Relaxed point defects in HgGa4As4S (R3m)

Each is one defect in a periodic cell, named by the atoms that it adds and removes. Nearby atoms may have rearranged, and its site needn't be the most stable one. Unless it was free, the lattice is the bulk crystal's, which may come from another functional.

One Ga vacancy (As28Ga27Hg7S7, charge -2, atomic moments summing to 0.6 μB), relaxed in r2SCAN:
69
Lattice="-8.047 -6.9689 0 2.0118 -10.4534 0 0 -2.323 16.612" pbc="T T T"
As -6.05 -17.411 2.529
As -4.027 -13.937 2.546
As -2.029 -10.451 2.534
As -6.049 -10.443 2.538
As -4.033 -6.962 2.53
As -0.016 -6.963 2.539
As -2.013 -3.474 2.532
Ga 0 -11.611 3.345
Ga -6.037 -8.125 3.336
Ga -2.016 -8.135 3.342
Ga -4.009 -4.646 3.339
Ga -6.037 -15.096 3.351
Ga -4.033 -11.621 3.352
Ga 0.005 -4.65 3.355
As -6.047 -15.093 5.819
As -4.036 -11.609 5.822
As -0.012 -11.604 5.816
As -6.044 -8.122 5.807
As -2.02 -8.121 5.815
As -4.034 -4.64 5.807
As -0.006 -4.637 5.822
Ga -4.022 -16.261 6.648
Ga -2.014 -12.78 6.65
Ga 0.002 -2.315 6.648
Ga -6.035 -12.778 6.67
Ga -4.022 -9.29 6.651
Ga 0 -9.289 6.663
Ga -2.008 -5.802 6.651
As -4.042 -16.247 9.096
As -6.051 -12.791 9.118
As -2.024 -12.766 9.101
As -4.033 -9.283 9.106
As -0.005 -9.268 9.112
As -2.026 -5.796 9.098
As -0.006 -2.314 9.1
Ga -6.036 -10.47 9.93
Ga -2 -10.451 9.935
Ga -4.034 -6.956 9.934
Ga -2.013 -3.477 9.93
Ga -6.032 -17.421 9.978
Ga -4.015 -13.94 9.996
Ga -0.026 -6.953 10.022
As -6.011 -17.235 12.407
As -4.195 -14.068 12.42
As 0.024 -13.9 12.381
As -6.057 -10.469 12.38
As -2.033 -10.444 12.386
As 0.201 -7.11 12.432
As -4.022 -6.948 12.384
Ga -2.068 -15.029 13.106
Ga -4.039 -11.707 13.118
Ga 0.061 -11.538 13.127
Ga -6.082 -8.094 13.115
Ga -1.94 -8.055 13.101
Ga -0.022 -4.767 13.104
S -6.009 -15.118 15.231
S -2.01 -15.112 15.418
S -4.056 -11.624 15.423
S -0.003 -11.585 15.431
S -1.984 -8.15 15.417
S -6.02 -8.107 15.422
S 0.031 -4.658 15.416
Hg -4.192 -16.152 16.597
Hg -6.033 -13.023 16.59
Hg -2.019 -12.788 16.568
Hg -8.034 -9.299 16.561
Hg -4.005 -9.291 16.568
Hg 0.206 -9.177 16.59
Hg -1.987 -5.822 16.567

One interstitial S atom (As28Ga28Hg7S8, charge -2), loosely relaxed in r2SCAN:
71
Lattice="-8.047 -6.9689 0 2.0118 -10.4534 0 0 -2.323 16.612" pbc="T T T"
Hg -1.849 -10.613 0.031
Hg -3.935 -14.033 0.105
Hg -0.07 -0.29 0.062
Hg -2.022 -3.399 0.243
As -6.034 -10.486 2.51
As -4.044 -6.988 2.488
As -0.024 -7.01 2.526
As -6.071 -17.465 2.589
As -4.049 -13.976 2.625
As -2.007 -10.485 2.573
As -2.04 -3.534 2.723
Ga -6.017 -8.164 3.321
Ga -2.028 -8.149 3.335
Ga -6.067 -15.141 3.359
Ga -4.03 -11.635 3.351
Ga -0.014 -11.632 3.434
Ga -4.067 -4.732 3.417
Ga 0.044 -4.705 3.35
As -6.057 -15.099 5.818
As -4.041 -11.6 5.803
As -6.033 -8.12 5.783
As -2.016 -8.124 5.793
As -0.003 -4.651 5.804
As -0.006 -11.605 5.865
As -4.049 -4.652 5.857
Ga -6.036 -12.774 6.627
Ga -2.034 -12.766 6.622
Ga -4.014 -9.279 6.615
Ga -2.007 -5.818 6.63
Ga 0.031 -2.321 6.606
Ga -4.039 -16.271 6.654
Ga -0.005 -9.281 6.661
As -2.05 -12.735 9.048
As 0.041 -2.282 9.032
As -4.024 -16.233 9.095
As -6.048 -12.735 9.062
As -4.006 -9.245 9.055
As -0.002 -9.248 9.104
As -2.012 -5.774 9.067
Ga -1.999 -3.413 9.762
Ga -6.023 -17.404 9.905
Ga -4.051 -13.899 9.91
Ga -5.986 -10.411 9.897
Ga -2.003 -10.425 9.914
Ga -4.006 -6.94 9.924
Ga 0.009 -6.925 9.928
As -0.004 -13.869 12.151
As -6.022 -17.4 12.348
As -3.99 -13.926 12.331
As -6.063 -10.465 12.313
As -2.017 -10.444 12.363
As -4.007 -6.957 12.371
As -0.002 -6.956 12.367
Ga -6.011 -15.067 13.14
Ga 0.019 -11.636 13.084
Ga -6.006 -8.15 13.123
Ga -4.034 -11.605 13.18
Ga -1.992 -8.134 13.192
Ga -1.883 -15.127 13.284
Ga -0.124 -4.668 13.257
S -2 -4.859 14.669
S -3.02 -14.633 15.236
S -6.982 -11.151 15.171
S -6.221 -15.227 15.418
S 0.076 -11.74 15.399
S -6.095 -8.032 15.414
S -3.832 -11.56 15.464
S -2.042 -8.18 15.48
Hg -5.964 -12.986 16.547
Hg -4.144 -9.291 16.491
Hg -0.14 -9.464 16.573

One interstitial S atom (As28Ga28Hg7S8, charge -1, atomic moments summing to 0.7 μB), relaxed in r2SCAN:
71
Lattice="-8.047 -6.9689 0 2.0118 -10.4534 0 0 -2.323 16.612" pbc="T T T"
Hg -5.979 -10.698 0.045
Hg -1.952 -10.447 0.001
Hg -0.057 -0.174 0.029
Hg -4.153 -14.097 0.108
Hg -1.947 -3.448 0.266
As -4.041 -6.998 2.507
As -0.019 -7.008 2.546
As -6.066 -17.46 2.568
As -4.06 -13.976 2.622
As -6.043 -10.49 2.574
As -2.017 -10.482 2.555
As -2.026 -3.545 2.735
Ga -6.027 -8.154 3.332
Ga -2.023 -8.16 3.346
Ga -6.064 -15.147 3.379
Ga -4.022 -11.639 3.357
Ga -0.014 -11.632 3.405
Ga -4.065 -4.726 3.4
Ga 0.036 -4.717 3.4
As -6.058 -15.107 5.833
As -4.039 -11.603 5.806
As -0.011 -11.602 5.843
As -6.038 -8.116 5.79
As -2.017 -8.125 5.8
As -4.047 -4.652 5.846
As 0.001 -4.656 5.842
Ga -6.026 -12.785 6.638
Ga -2.03 -12.768 6.609
Ga -4.017 -9.281 6.608
Ga -2.012 -5.821 6.631
Ga 0.02 -2.315 6.6
Ga -4.033 -16.268 6.651
Ga -0.01 -9.288 6.656
As -2.052 -12.735 9.039
As -4.009 -9.246 9.05
As 0.022 -2.279 9.028
As -4.022 -16.236 9.095
As -6.047 -12.747 9.074
As -0.012 -9.256 9.099
As -2.014 -5.776 9.07
Ga -2.013 -3.416 9.756
Ga -6.029 -17.401 9.885
Ga -4.039 -13.907 9.896
Ga -6.001 -10.412 9.85
Ga -2.012 -10.43 9.904
Ga -4.004 -6.943 9.912
Ga 0.004 -6.937 9.916
As -0.018 -13.852 12.157
As -6.03 -17.392 12.329
As -4.009 -13.912 12.324
As -6.052 -10.436 12.27
As -2.034 -10.426 12.355
As -4.012 -6.943 12.362
As -0.01 -6.948 12.362
Ga -6.013 -15.067 13.116
Ga -4.043 -11.599 13.147
Ga 0.004 -11.602 13.08
Ga -6.022 -8.13 13.112
Ga -0.063 -4.626 13.13
Ga -1.946 -15.084 13.179
Ga -2.004 -8.12 13.186
S -1.915 -4.692 14.772
S -7.139 -11.296 15.227
S -6.144 -15.206 15.4
S -2.556 -14.96 15.405
S 0.05 -11.677 15.388
S -3.941 -11.622 15.435
S -6.062 -8.099 15.396
S -2.048 -8.166 15.469
Hg -4.096 -9.311 16.538
Hg -0.111 -9.401 16.599

One interstitial As atom (As29Ga28Hg7S7, charge +1), loosely relaxed in r2SCAN:
71
Lattice="-8.047 -6.9689 0 2.0118 -10.4534 0 0 -2.323 16.612" pbc="T T T"
Hg -5.988 -10.481 0
Hg 1.9 -10.46 0.02
Hg -0.058 -7.056 0.022
Hg -4.011 -13.977 0.899
As -6.039 -10.453 2.547
As -2.026 -10.449 2.54
As -4.04 -6.951 2.541
As -2.025 -3.472 2.543
As -6.05 -17.405 2.556
As -0.013 -6.959 2.56
As -4.038 -13.927 3.302
Ga -0.006 -11.612 3.346
Ga -6.034 -8.126 3.335
Ga -2.02 -8.132 3.343
Ga -0.002 -4.636 3.344
Ga -6.142 -15.155 3.491
Ga -4.019 -11.492 3.486
Ga -3.923 -4.697 3.481
As -0.02 -11.609 5.792
As -6.042 -8.111 5.785
As -2.029 -8.122 5.804
As 0.001 -4.64 5.79
As -6.112 -15.132 5.909
As -4.029 -11.541 5.907
As -3.978 -4.67 5.904
Ga -4.024 -16.263 6.615
Ga -6.035 -12.778 6.6
Ga -2.004 -12.775 6.615
Ga -1.963 -5.825 6.644
Ga 0.004 -2.313 6.561
Ga -0.057 -9.321 6.662
Ga -4.029 -9.237 6.664
As -6.046 -12.793 9.035
As 0.014 -2.311 8.999
As -4.025 -16.26 9.06
As -2.003 -12.766 9.058
As -4.03 -9.27 9.089
As -0.038 -9.297 9.088
As -1.999 -5.805 9.065
Ga -6.042 -17.429 9.814
Ga -4.01 -13.934 9.827
Ga -6.034 -10.482 9.791
Ga -0.002 -6.969 9.846
Ga -1.97 -3.473 9.8
Ga -2.023 -10.46 9.878
Ga -4.005 -6.96 9.852
As -6.026 -10.517 12.226
As -1.944 -3.443 12.243
As -6.042 -17.418 12.255
As -4.019 -13.934 12.276
As -2.019 -10.452 12.325
As -4.014 -6.955 12.292
As -0.052 -6.94 12.279
Ga -6.027 -8.209 12.923
Ga -6.082 -15.071 12.962
Ga -1.924 -15.048 12.968
Ga -4.007 -11.633 13.086
Ga 0.015 -11.603 13.076
Ga -2.015 -8.138 13.098
Ga 0.022 -4.642 13.101
As -4.006 -16.319 15.103
S -6.085 -8.339 15.218
S -6.163 -15.089 15.256
S -1.853 -15.021 15.259
S -4.044 -11.599 15.381
S -0.035 -11.633 15.374
S -2.007 -8.122 15.396
S 0.048 -4.631 15.395
Hg -2.088 -12.754 16.609
Hg -4 -9.255 16.606
Hg -1.934 -5.82 16.603

One interstitial As atom (As29Ga28Hg7S7, charge +3), loosely relaxed in r2SCAN:
71
Lattice="-8.047 -6.9689 0 2.0118 -10.4534 0 0 -2.323 16.612" pbc="T T T"
Hg -6.011 -10.505 0.097
Hg -4.694 -13.597 0.226
Hg -1.828 -10.5 0.181
Hg 1.972 -10.368 0.168
Hg -0.108 -7.22 0.168
Hg -3.974 -7.768 0.285
Hg -1.351 -3.092 0.274
As -4.092 -13.925 2.64
As -6.059 -10.458 2.63
As -6.037 -17.395 2.688
As -2.027 -10.494 2.694
As -4.037 -7.005 2.667
As -0.065 -6.969 2.672
As -2.014 -3.46 2.659
Ga -4.053 -4.646 3.315
Ga -0.004 -4.648 3.443
Ga -6.082 -15.087 3.473
Ga -4.056 -11.626 3.459
Ga 0.013 -11.609 3.487
Ga -6.049 -8.156 3.454
Ga -2.022 -8.173 3.487
As -4.055 -4.638 5.781
As -6.069 -15.088 5.892
As -4.052 -11.614 5.882
As -0.015 -11.609 5.907
As -6.061 -8.139 5.88
As -2.036 -8.139 5.902
As -0.02 -4.646 5.87
Ga -4.035 -16.262 6.615
Ga -2.028 -12.788 6.645
Ga -2.039 -5.799 6.613
Ga -6.051 -12.775 6.677
Ga -4.039 -9.303 6.667
Ga -0.01 -9.296 6.685
Ga -0.011 -2.335 6.675
As -4.048 -16.26 9.058
As -6.057 -12.771 9.114
As -2.04 -12.78 9.093
As -4.039 -9.298 9.096
As -0.017 -9.285 9.12
As -2.038 -5.787 9.053
As -0.02 -2.33 9.115
Ga -4.031 -6.966 9.786
Ga -6.037 -17.433 9.864
Ga -4.035 -13.96 9.858
Ga -6.036 -10.451 9.877
Ga -2.017 -10.458 9.872
Ga -0.03 -6.958 9.855
Ga -2.035 -3.489 9.872
As -4.034 -6.966 12.23
As -6.037 -17.434 12.334
As -4.046 -13.957 12.324
As -0.036 -13.945 12.343
As -6.029 -10.45 12.338
As -2.017 -10.442 12.343
As -0.03 -6.951 12.315
Ga -2.033 -15.153 13.049
Ga -6.063 -15.11 13.05
Ga -4.008 -11.637 13.048
Ga -5.989 -8.118 13.035
Ga -2.048 -8.102 13.043
Ga -0.004 -4.635 13.044
Ga 0 -11.625 13.071
S 0.238 -4.43 15.349
S -2.106 -15.349 15.401
S -6.414 -15.06 15.353
S -3.921 -11.948 15.353
S 0.006 -11.673 15.401
S -5.822 -8.043 15.386
S -2.175 -7.953 15.39
As -4.026 -6.99 16.296

One interstitial As atom (As29Ga28Hg7S7, charge -1), loosely relaxed in r2SCAN:
71
Lattice="-8.047 -6.9689 0 2.0118 -10.4534 0 0 -2.323 16.612" pbc="T T T"
Hg -0.31 -7.092 0.047
Hg -1.66 -3.442 0.005
Hg -5.817 -10.242 0.052
Hg -4.337 -5.921 0.275
As -2.797 -13.832 1.013
As -5.999 -17.551 2.537
As -1.981 -10.555 2.525
As -5.967 -10.569 2.582
As -3.968 -7.092 2.577
As 0.035 -7.078 2.57
As -1.961 -3.618 2.58
As -3.93 -14.096 3.108
Ga 0.03 -11.739 3.328
Ga -6.028 -15.268 3.384
Ga -1.958 -8.264 3.364
Ga -5.961 -8.232 3.367
Ga 0.064 -4.75 3.362
Ga -3.942 -11.688 3.469
Ga -3.876 -4.886 3.608
As -6.033 -15.192 5.845
As 0.038 -11.682 5.798
As -6.001 -8.188 5.826
As -1.974 -8.197 5.826
As 0.064 -4.728 5.822
As -3.972 -11.629 5.907
As -3.916 -4.731 6.002
Ga -3.983 -16.328 6.649
Ga -5.967 -12.858 6.622
Ga 0.019 -9.378 6.65
Ga 0.048 -2.396 6.602
Ga -1.949 -12.824 6.666
Ga -3.976 -9.324 6.675
Ga -1.902 -5.904 6.686
As 0.044 -2.358 9.041
As -4.002 -16.299 9.098
As -6 -12.835 9.067
As -1.98 -12.806 9.109
As -3.993 -9.312 9.106
As 0 -9.336 9.083
As -1.974 -5.848 9.1
Ga -6.022 -17.463 9.853
Ga -3.981 -13.979 9.916
Ga -5.992 -10.513 9.854
Ga -1.987 -10.494 9.919
Ga -3.984 -7.003 9.908
Ga 0.024 -7.008 9.859
Ga -1.945 -3.511 9.855
As -6.041 -17.464 12.276
As -6.007 -10.53 12.289
As -4.014 -7.009 12.335
As -0.027 -6.996 12.273
As -1.967 -3.505 12.28
As -4.003 -13.981 12.374
As -2.006 -10.498 12.359
Ga -6.063 -15.138 13.024
Ga -6.043 -8.215 13.032
Ga -1.933 -15.133 13.096
Ga 0.026 -11.651 13.125
Ga -2.003 -8.177 13.147
Ga 0.029 -4.683 13.1
Ga -4.002 -11.665 13.192
S -6.646 -14.806 15.201
S -6.274 -7.945 15.231
S -1.696 -15.018 15.304
S -0.025 -11.625 15.403
S -3.97 -11.379 15.444
S -2.12 -8.091 15.428
S 0.152 -4.531 15.378
Hg -4.784 -15.754 16.301
Hg -6.012 -19.642 16.607
Hg -2.134 -12.814 16.551

One interstitial As atom (As29Ga28Hg7S7, charge -3), relaxed in r2SCAN:
71
Lattice="-8.047 -6.9689 0 2.0118 -10.4534 0 0 -2.323 16.612" pbc="T T T"
Hg -4.11 -6.968 0.016
Hg -0.015 -6.898 0.013
Hg -4.113 -13.928 0.052
Hg 1.924 -10.432 0.06
As -2.007 -10.475 2.484
As -6.014 -10.442 2.514
As -0.009 -6.969 2.55
As -2.021 -3.523 2.543
As -6.067 -17.425 2.599
As -4.03 -13.958 2.59
As -4.044 -6.97 2.558
Ga -0.016 -11.668 3.342
Ga -3.993 -11.619 3.329
Ga -2.016 -8.168 3.296
Ga 0.042 -4.645 3.312
Ga -6.047 -15.105 3.403
Ga -6.04 -8.139 3.371
Ga -4.028 -4.657 3.398
As -2.016 -8.219 5.717
As 0.128 -4.621 5.725
As -6.178 -15.077 5.838
As -0.015 -11.74 5.774
As -3.966 -11.518 5.759
As -6.086 -8.078 5.82
As -4.209 -4.59 5.826
Ga -4.172 -16.202 6.647
Ga -2.071 -12.758 6.649
Ga -5.91 -12.708 6.575
Ga -0.079 -9.456 6.581
Ga -4.054 -9.221 6.617
Ga 0.018 -2.363 6.614
Ga -1.195 -6.274 6.918
As -3.043 -5.252 7.986
Ga -0.03 -6.946 8.905
As -5.94 -12.743 9.022
As -0.06 -9.389 9.028
As -4.148 -16.31 9.117
As -2.015 -12.717 9.12
As -4.065 -9.222 9.071
As -0.043 -2.381 9.06
Ga -3.928 -6.876 9.781
Ga -2.02 -3.662 9.776
Ga -6.135 -17.475 9.905
Ga -4.002 -13.963 9.859
Ga -6.05 -10.444 9.871
Ga -2.092 -10.414 9.898
As -1.609 -6.061 10.447
As -4.056 -13.937 12.327
As -0.051 -13.864 12.344
As -6.103 -10.445 12.341
As -4.148 -6.973 12.339
As -6.123 -17.429 12.369
As -2.076 -10.389 12.358
As -0.042 -6.954 12.399
Ga -6.081 -15.083 13.13
Ga -2.022 -15.102 13.101
Ga -4.064 -11.606 13.084
Ga -0.082 -11.599 13.18
Ga -6.106 -8.126 13.165
Ga -2.065 -8.058 13.162
Ga -0.069 -4.656 13.167
S -6.04 -15.085 15.427
S -2.059 -15.144 15.407
S -4.038 -11.598 15.39
S -0.056 -11.552 15.473
S -6.127 -8.139 15.46
S -2.09 -8.146 15.467
S -0.038 -4.597 15.473
Hg -2.042 -12.847 16.549
Hg -6.041 -12.742 16.578
Hg -2.048 -5.826 16.606

One interstitial As atom (As29Ga28Hg7S7, charge +2, atomic moments summing to 0.6 μB), relaxed in r2SCAN:
71
Lattice="-8.047 -6.9689 0 2.0118 -10.4534 0 0 -2.323 16.612" pbc="T T T"
Hg -6.039 -17.32 0.133
Hg -6.033 -10.52 0.089
Hg -0.107 -7.189 0.127
Hg -4.561 -13.638 0.205
Hg -1.915 -10.522 0.151
Hg -1.448 -3.134 0.244
Hg -3.997 -7.652 0.263
As -6.062 -10.457 2.624
As -0.045 -6.974 2.648
As -6.049 -17.406 2.662
As -4.089 -13.915 2.654
As -2.034 -10.472 2.675
As -4.042 -6.996 2.675
As -2.013 -3.457 2.661
Ga -4.051 -4.636 3.308
Ga -6.059 -8.153 3.443
Ga -0.004 -4.657 3.434
Ga -6.077 -15.099 3.461
Ga -4.052 -11.609 3.458
Ga 0.003 -11.601 3.472
Ga -2.013 -8.159 3.471
As -4.051 -4.643 5.781
As -6.062 -15.098 5.889
As -4.053 -11.611 5.885
As -0.022 -11.611 5.897
As -6.06 -8.139 5.875
As -2.033 -8.136 5.894
As -0.021 -4.649 5.868
Ga -4.024 -16.266 6.632
Ga -2.03 -12.795 6.644
Ga -2.04 -5.803 6.629
Ga -6.05 -12.781 6.674
Ga -4.036 -9.298 6.672
Ga -0.01 -9.298 6.682
Ga -0.014 -2.334 6.669
As -4.038 -16.266 9.08
As -6.053 -12.771 9.11
As -2.037 -12.782 9.09
As -4.039 -9.287 9.108
As -0.019 -9.288 9.115
As -2.043 -5.798 9.075
As -0.021 -2.33 9.107
Ga -6.041 -17.432 9.871
Ga -4.032 -13.958 9.871
Ga -6.038 -10.45 9.881
Ga -2.02 -10.462 9.878
Ga -4.029 -6.97 9.876
Ga -0.021 -6.962 9.861
Ga -2.031 -3.492 9.877
As -6.057 -17.431 12.329
As -4.035 -13.948 12.327
As -2.017 -10.455 12.338
As -6.05 -10.449 12.332
As -4.035 -6.976 12.335
As -0.019 -6.969 12.311
As -2.034 -3.486 12.334
Ga -4.025 -11.623 13.047
Ga -6.043 -15.109 13.059
Ga -2.015 -15.117 13.091
Ga -0.006 -11.63 13.107
Ga -6.043 -8.131 13.088
Ga -2.009 -8.136 13.096
Ga -0.008 -4.657 13.052
S -2.036 -15.181 15.415
S -6.312 -15.082 15.36
S -3.986 -11.859 15.351
S -0.022 -11.701 15.419
S -6.014 -8.069 15.405
S -1.997 -8.071 15.41
S 0.195 -4.49 15.351
As -4.009 -6.995 16.081

One interstitial As atom (As29Ga28Hg7S7, charge -2, atomic moments summing to 0.6 μB), loosely relaxed in r2SCAN:
71
Lattice="-8.047 -6.9689 0 2.0118 -10.4534 0 0 -2.323 16.612" pbc="T T T"
Hg -4.167 -6.948 0.047
Hg -2.1 -3.492 0.013
Hg -4.154 -13.902 0.062
Hg 1.931 -10.383 0.071
As -6.005 -10.451 2.506
As -1.993 -10.484 2.47
As 0.004 -6.977 2.534
As -6.062 -17.431 2.602
As -4.013 -13.97 2.612
As -4.037 -6.987 2.585
As -2.019 -3.539 2.56
Ga -0.009 -11.68 3.332
Ga -3.977 -11.621 3.312
Ga -1.996 -8.185 3.286
Ga 0.056 -4.656 3.296
Ga -6.039 -15.115 3.397
Ga -6.04 -8.151 3.369
Ga -3.998 -4.692 3.452
As -3.925 -11.52 5.744
As -1.997 -8.234 5.708
As 0.169 -4.639 5.707
As -6.156 -15.095 5.83
As 0.01 -11.767 5.762
As -6.076 -8.107 5.819
As -4.236 -4.583 5.93
Ga -5.859 -12.717 6.538
Ga -0.062 -9.486 6.548
Ga -4.035 -9.228 6.614
Ga 0.032 -2.393 6.611
Ga -4.196 -16.252 6.676
Ga -2.041 -12.727 6.69
Ga -1.118 -6.314 6.888
As -2.955 -5.288 7.961
Ga 0.08 -7.001 8.845
As -5.876 -12.744 8.984
As -0.029 -9.431 8.992
As -4.123 -16.33 9.133
As -4.038 -9.238 9.069
As -0.025 -2.419 9.056
As -1.971 -12.733 9.151
Ga -3.878 -6.889 9.766
Ga -1.974 -3.71 9.813
Ga -6.116 -17.513 9.873
Ga -3.973 -13.971 9.851
Ga -6.031 -10.458 9.869
Ga -2.067 -10.417 9.902
As -1.444 -6.158 10.447
As -6.175 -17.402 12.328
As -4.099 -13.891 12.314
As -6.15 -10.417 12.343
As -4.187 -6.929 12.314
As -0.112 -13.839 12.352
As -2.12 -10.359 12.362
As -0.204 -6.853 12.511
Ga -6.133 -15.049 13.031
Ga -2.082 -15.075 13.122
Ga -4.112 -11.568 13.102
Ga -6.152 -8.083 13.137
Ga -0.127 -11.56 13.164
Ga -2.186 -8.062 13.223
Ga -0.131 -4.54 13.244
S -6.094 -15.057 15.348
S -2.098 -15.124 15.417
S -4.06 -11.572 15.399
S -0.062 -11.548 15.449
S -6.14 -8.101 15.433
S -2.132 -8.147 15.505
S -0.069 -4.571 15.528
Hg -2.05 -12.811 16.54
Hg -6.043 -12.757 16.57
Hg -0.009 -9.222 16.61

One interstitial Hg atom (As28Ga28Hg8S7, charge +2), relaxed in r2SCAN:
71
Lattice="-8.047 -6.9689 0 2.0118 -10.4534 0 0 -2.323 16.612" pbc="T T T"
Hg -5.817 -17.2 0.046
Hg -2.235 -10.156 0.041
Hg 0.15 -7.171 0.05
Hg -4.004 -14.079 0.135
Hg -6.026 -10.825 0.131
Hg -4.152 -7.155 0.062
Hg -2.027 -4.545 0.494
As -2.051 -10.409 2.548
As -6.031 -17.378 2.555
As -4.031 -13.907 2.639
As -6.057 -10.432 2.611
As 0.001 -6.962 2.585
As -4.041 -6.945 2.589
As -2.033 -3.501 2.737
Ga -0.01 -11.54 3.289
Ga -6.033 -15.086 3.411
Ga -4.029 -11.582 3.394
Ga -6.042 -8.104 3.371
Ga -2.011 -8.112 3.377
Ga 0.038 -4.666 3.442
Ga -4.07 -4.657 3.471
As -6.047 -15.09 5.842
As -4.031 -11.591 5.828
As -0.011 -11.6 5.754
As -6.05 -8.116 5.81
As -2.02 -8.104 5.811
As -4.047 -4.642 5.89
As -0.003 -4.644 5.858
Ga -4.038 -16.267 6.644
Ga -6.027 -12.772 6.616
Ga -2.006 -12.752 6.604
Ga -4.017 -9.27 6.604
Ga -0.009 -9.289 6.604
Ga -2.006 -5.805 6.636
Ga -0.008 -2.306 6.591
As -2.013 -12.751 9.05
As -6.047 -12.744 9.045
As -4.011 -9.26 9.042
As -0.01 -2.288 9.035
As -4.038 -16.247 9.078
As -0.009 -9.272 9.055
As -2.013 -5.789 9.073
Ga -4.032 -13.911 9.797
Ga -6.019 -10.415 9.786
Ga -4.014 -6.951 9.842
Ga 0.012 -6.956 9.846
Ga -2 -3.467 9.822
Ga -6.043 -17.409 9.851
Ga -2.004 -10.442 9.851
As -4.074 -13.869 12.239
As -5.987 -10.368 12.225
As -6.052 -17.394 12.308
As 0.003 -13.902 12.282
As -2.003 -10.412 12.313
As -4.018 -6.92 12.296
As 0.015 -6.928 12.309
Ga -2.074 -15.036 12.966
Ga -6.025 -8.077 13.042
Ga 0.097 -4.584 12.97
Ga -6.022 -15.083 13.072
Ga -4.016 -11.569 13.058
Ga 0.007 -11.592 13.106
Ga -1.994 -8.079 13.05
S -2.293 -14.915 15.298
S -1.986 -8.475 15.339
S -5.916 -8.07 15.342
S 0.345 -4.52 15.305
S -5.996 -15.229 15.374
S -0.003 -11.756 15.408
S -4.238 -11.659 15.35
Hg -1.98 -4.481 15.518

One interstitial Ga atom (As28Ga29Hg7S7, charge +3), relaxed in r2SCAN:
71
Lattice="-8.047 -6.9689 0 2.0118 -10.4534 0 0 -2.323 16.612" pbc="T T T"
Hg -4.012 -6.995 0.098
Hg -4.194 -13.991 0.172
Hg -5.918 -10.671 0.172
Hg -2.4 -10.183 0.186
Hg -7.607 -6.774 0.192
Hg 0.08 -6.791 0.173
Hg -2.036 -3.968 0.193
As -6.041 -17.404 2.649
As -2.038 -10.437 2.649
As -4.037 -6.962 2.62
As -2.019 -3.492 2.65
As -4.017 -13.914 2.672
As -6.063 -10.44 2.667
As -0.005 -6.979 2.672
Ga -6.013 -15.092 3.445
Ga -4.038 -11.598 3.449
Ga -0.006 -11.613 3.359
Ga -6.031 -8.115 3.428
Ga -2.029 -8.124 3.431
Ga -4.016 -4.66 3.432
Ga 0 -4.662 3.446
As -0.009 -11.607 5.811
As -6.042 -15.093 5.874
As -4.031 -11.607 5.878
As -6.042 -8.123 5.862
As -2.027 -8.117 5.864
As -4.029 -4.648 5.866
As -0.004 -4.647 5.876
Ga -4.019 -16.262 6.65
Ga -2 -12.781 6.625
Ga -0.003 -9.294 6.625
Ga -0.004 -2.32 6.621
Ga -6.028 -12.779 6.659
Ga -4.023 -9.289 6.653
Ga -2.006 -5.806 6.657
As -4.029 -16.26 9.09
As -6.038 -12.773 9.097
As -2.022 -12.765 9.082
As -4.029 -9.285 9.09
As -0.009 -9.288 9.074
As -2.016 -5.813 9.105
As 0.006 -2.307 9.077
Ga -2.001 -3.483 9.773
Ga -6.038 -17.415 9.854
Ga -4.018 -13.946 9.853
Ga -6.026 -10.456 9.853
Ga -2.007 -10.45 9.856
Ga -4.025 -6.972 9.86
Ga 0.015 -6.976 9.858
As -6.027 -17.409 12.312
As -4.041 -13.927 12.312
As -6.011 -10.436 12.306
As -2.044 -10.437 12.31
As -4.026 -6.988 12.312
As 0 -6.981 12.316
As -2.016 -3.479 12.341
Ga -0.008 -11.537 13.049
Ga 0.086 -4.677 13.048
Ga -6.025 -15.103 13.072
Ga -2.066 -15.144 13.053
Ga -4.016 -11.627 13.085
Ga -6.035 -8.132 13.073
Ga -2 -8.128 13.076
Ga 0.013 -13.943 14.973
S -6.028 -15.131 15.387
S -1.898 -15.044 15.406
S -0.023 -11.737 15.401
S -4.219 -11.58 15.38
S -1.967 -8.313 15.375
S -5.897 -8.013 15.372
S -0.079 -4.578 15.402

One interstitial Ga atom (As28Ga29Hg7S7, charge +1), loosely relaxed in r2SCAN:
71
Lattice="-8.047 -6.9689 0 2.0118 -10.4534 0 0 -2.323 16.612" pbc="T T T"
Hg -3.923 -13.748 0.037
Hg -6.284 -10.532 0.047
Hg -4.01 -7.021 0.043
Hg -2.474 -10.177 0.077
Hg 0.138 -7.135 0.057
Hg -7.554 -6.632 0.129
Hg -1.981 -4.075 0.129
Ga 0.03 -11.641 0.208
As -5.987 -17.371 2.612
As -4.022 -13.915 2.575
As -6.068 -10.458 2.579
As -2.086 -10.408 2.585
As -4.037 -6.97 2.579
As -0.005 -6.981 2.592
As -2.024 -3.554 2.614
Ga -0.01 -11.609 3.187
Ga -6.014 -15.059 3.416
Ga -4.056 -11.618 3.398
Ga -6.014 -8.153 3.4
Ga -2.019 -8.109 3.406
Ga -4.053 -4.67 3.404
Ga 0.019 -4.678 3.416
As -0.011 -11.607 5.705
As -4.036 -11.61 5.838
As -6.044 -8.13 5.838
As -2.023 -8.118 5.841
As -4.035 -4.646 5.841
As 0 -4.649 5.849
As -6.044 -15.085 5.85
Ga -4.025 -16.264 6.632
Ga -1.991 -12.768 6.595
Ga -4.022 -9.294 6.636
Ga -0.002 -9.313 6.601
Ga -2.004 -5.805 6.635
Ga -0.023 -2.312 6.596
Ga -6.027 -12.776 6.659
As -2.013 -12.772 9.047
As -0.018 -2.303 9.047
As -4.031 -16.259 9.076
As -6.037 -12.763 9.092
As -4.025 -9.285 9.079
As -0.007 -9.289 9.055
As -2.011 -5.795 9.074
Ga -6.04 -17.421 9.868
Ga -4.01 -13.939 9.861
Ga -2 -10.466 9.855
Ga -6.048 -10.435 9.853
Ga -4.01 -6.962 9.857
Ga 0.009 -6.97 9.862
Ga -2.006 -3.479 9.853
As -6.046 -17.418 12.328
As -4.02 -13.946 12.321
As -2.002 -10.468 12.308
As -6.053 -10.448 12.301
As -4.017 -6.954 12.308
As 0.004 -6.967 12.321
As -2.01 -3.482 12.301
Ga -4.024 -11.617 13.046
Ga -6.022 -8.133 13.046
Ga -2.004 -8.144 13.044
Ga -6.025 -15.105 13.119
Ga -1.988 -15.092 13.119
Ga 0.015 -11.636 13.127
Ga -0.001 -4.65 13.114
S -4.294 -11.583 15.334
S -1.947 -8.378 15.335
S -5.839 -7.956 15.336
S -6.033 -15.121 15.422
S -1.912 -15.032 15.411
S -0.014 -11.717 15.423
S -0.069 -4.575 15.404
